Relaxed point defects in CuIn10Li4Ag5Cd4S24 (P-4)

Each is one defect in a periodic cell, named by the atoms that it adds and removes. Nearby atoms may have rearranged, and its site needn't be the most stable one. Unless it was free, the lattice is the bulk crystal's, which may come from another functional.

One Ag vacancy (Ag19Cd16Cu4In40Li16S96, net moment 0.9 μB), relaxed in r2SCAN+rVV10:
191
Lattice="11.5256 0 0 0 11.5256 0 0 0 33.9396" pbc="T T T"
Cu 0.005 0.002 0.027
Cu 5.758 0.002 0.031
In 2.881 2.881 0.048
Cu 0.005 5.761 0.031
Cu 5.758 5.761 0.027
In 8.644 8.644 0.037
In 8.644 2.881 0.059
In 2.881 8.644 0.08
S 1.371 1.382 1.308
S 7.127 1.383 1.32
S 4.391 4.381 1.308
S 10.161 4.38 1.32
S 1.374 7.128 1.329
S 7.137 7.146 1.308
S 10.152 10.142 1.308
S 4.389 10.16 1.329
In 8.647 0.002 2.745
Li 5.713 2.846 2.709
Li 0.05 2.917 2.709
In 8.642 5.761 2.745
Li 11.522 8.637 2.672
Li 5.766 8.651 2.672
In 2.908 0.051 2.782
In 2.854 5.711 2.782
S 10.151 1.459 4.025
S 7.137 4.304 4.025
S 4.387 7.206 4.012
S 10.154 7.198 4.044
S 1.375 10.083 4.012
S 7.134 10.09 4.044
S 4.272 1.546 4.129
S 1.491 4.216 4.129
In 0.062 0.055 5.512
In 5.707 0.061 5.45
Ag 8.644 2.881 5.495
In 0.056 5.701 5.45
In 5.701 5.708 5.512
Ag 2.881 8.644 5.467
Ag 8.644 8.644 5.494
S 1.53 1.538 6.768
S 4.233 4.225 6.768
S 7.16 1.414 6.918
S 10.128 4.349 6.918
S 1.413 7.166 6.906
S 7.152 7.154 6.897
S 4.349 10.122 6.906
S 10.136 10.134 6.897
Cd 2.836 0.072 8.326
Cd 0.069 2.828 8.335
Cd 5.694 2.934 8.335
Cd 2.927 5.691 8.326
Cd 8.643 0.003 8.393
Cd 8.646 5.76 8.393
Cd 0.009 8.643 8.385
Cd 5.754 8.646 8.385
S 4.303 1.466 9.875
S 10.085 1.472 9.866
S 1.46 4.297 9.875
S 7.203 4.291 9.866
S 4.291 7.205 9.859
S 10.067 7.231 9.886
S 1.472 10.083 9.859
S 7.221 10.057 9.886
In 2.881 2.881 11.297
In 8.644 2.881 11.282
In 2.881 8.644 11.278
In 8.644 8.644 11.314
Ag 5.754 0.007 11.357
Ag 0.009 5.756 11.357
Ag 5.758 5.764 11.355
Ag 0.004 11.524 11.355
S 1.452 1.51 12.787
S 7.221 1.51 12.775
S 4.31 4.253 12.787
S 10.068 4.253 12.775
S 1.454 7.281 12.776
S 7.21 7.269 12.788
S 4.309 10.008 12.776
S 10.078 10.019 12.788
In 8.646 0.005 14.118
Li 5.766 2.879 14.143
Li 11.523 2.883 14.143
In 2.88 5.767 14.111
In 8.643 5.758 14.118
Li 0.003 8.644 14.149
Li 5.76 8.644 14.149
In 2.883 11.521 14.111
S 4.37 1.422 15.492
S 10.132 1.429 15.499
S 1.393 4.341 15.492
S 7.157 4.334 15.499
S 4.366 7.189 15.497
S 10.13 7.187 15.495
S 1.397 10.099 15.497
S 7.158 10.101 15.495
In 0.002 0.001 16.943
In 5.762 0 16.943
Ag 2.881 2.881 16.943
In 0 5.763 16.943
In 5.761 5.762 16.943
Ag 8.644 2.881 16.958
Ag 2.881 8.644 16.956
Ag 8.644 8.644 16.951
S 1.427 1.39 18.412
S 7.187 1.387 18.414
S 4.335 4.372 18.412
S 10.101 4.376 18.414
S 1.425 7.15 18.414
S 7.187 7.151 18.412
S 4.338 10.138 18.414
S 10.101 10.138 18.412
Li 2.881 0.001 19.758
Li 8.645 -0.001 19.757
In 0.001 2.882 19.769
In 5.762 2.881 19.769
Li 2.882 5.762 19.758
Li 8.643 5.763 19.757
In 0 8.644 19.769
In 5.763 8.644 19.769
S 4.259 1.452 21.129
S 10.023 1.452 21.128
S 1.504 4.311 21.129
S 7.266 4.31 21.128
S 4.259 7.215 21.128
S 10.022 7.215 21.128
S 1.503 10.073 21.128
S 7.267 10.074 21.128
Ag 0 0 22.552
Ag 5.763 0 22.552
In 2.881 2.881 22.592
In 8.644 2.881 22.592
Ag -0.001 5.763 22.552
Ag 5.763 5.763 22.552
In 2.881 8.644 22.593
In 8.644 8.644 22.592
S 1.468 1.462 24.039
S 7.231 1.463 24.04
S 4.294 4.3 24.039
S 10.057 4.3 24.04
S 1.468 7.225 24.04
S 7.231 7.225 24.039
S 4.295 10.063 24.04
S 10.057 10.063 24.039
Cd 2.882 0.001 25.534
Cd 8.644 -0.001 25.534
Cd 0 2.881 25.53
Cd 5.762 2.882 25.53
Cd 2.881 5.762 25.534
Cd 8.645 5.764 25.534
Cd -0.001 8.644 25.53
Cd 5.764 8.645 25.53
S 4.351 1.41 27.038
S 10.115 1.407 27.036
S 1.412 4.353 27.038
S 7.173 4.356 27.036
S 4.353 7.17 27.035
S 10.114 7.172 27.038
S 1.41 10.118 27.035
S 7.174 10.117 27.038
In 0 -0.001 28.487
In 5.762 0.001 28.487
Ag 2.881 2.881 28.487
Ag 8.644 2.881 28.478
In 0 5.762 28.487
In 5.763 5.763 28.487
Ag 2.881 8.644 28.477
Ag 8.644 8.644 28.486
S 1.447 1.385 29.948
S 7.212 1.387 29.943
S 4.316 4.378 29.948
S 10.076 4.376 29.943
S 1.452 7.148 29.942
S 7.207 7.151 29.948
S 4.311 10.14 29.942
S 10.081 10.137 29.948
Li 8.645 0 31.322
In 5.765 2.881 31.281
In 11.523 2.882 31.281
Li 2.884 5.766 31.327
Li 8.644 5.763 31.322
In 0.007 8.642 31.282
In 5.756 8.646 31.282
Li 2.879 11.522 31.327
S 4.371 1.372 32.673
S 10.13 1.374 32.68
S 1.392 4.391 32.673
S 7.158 4.389 32.68
S 4.366 7.144 32.687
S 10.137 7.133 32.675
S 1.397 10.145 32.687
S 7.152 10.156 32.675
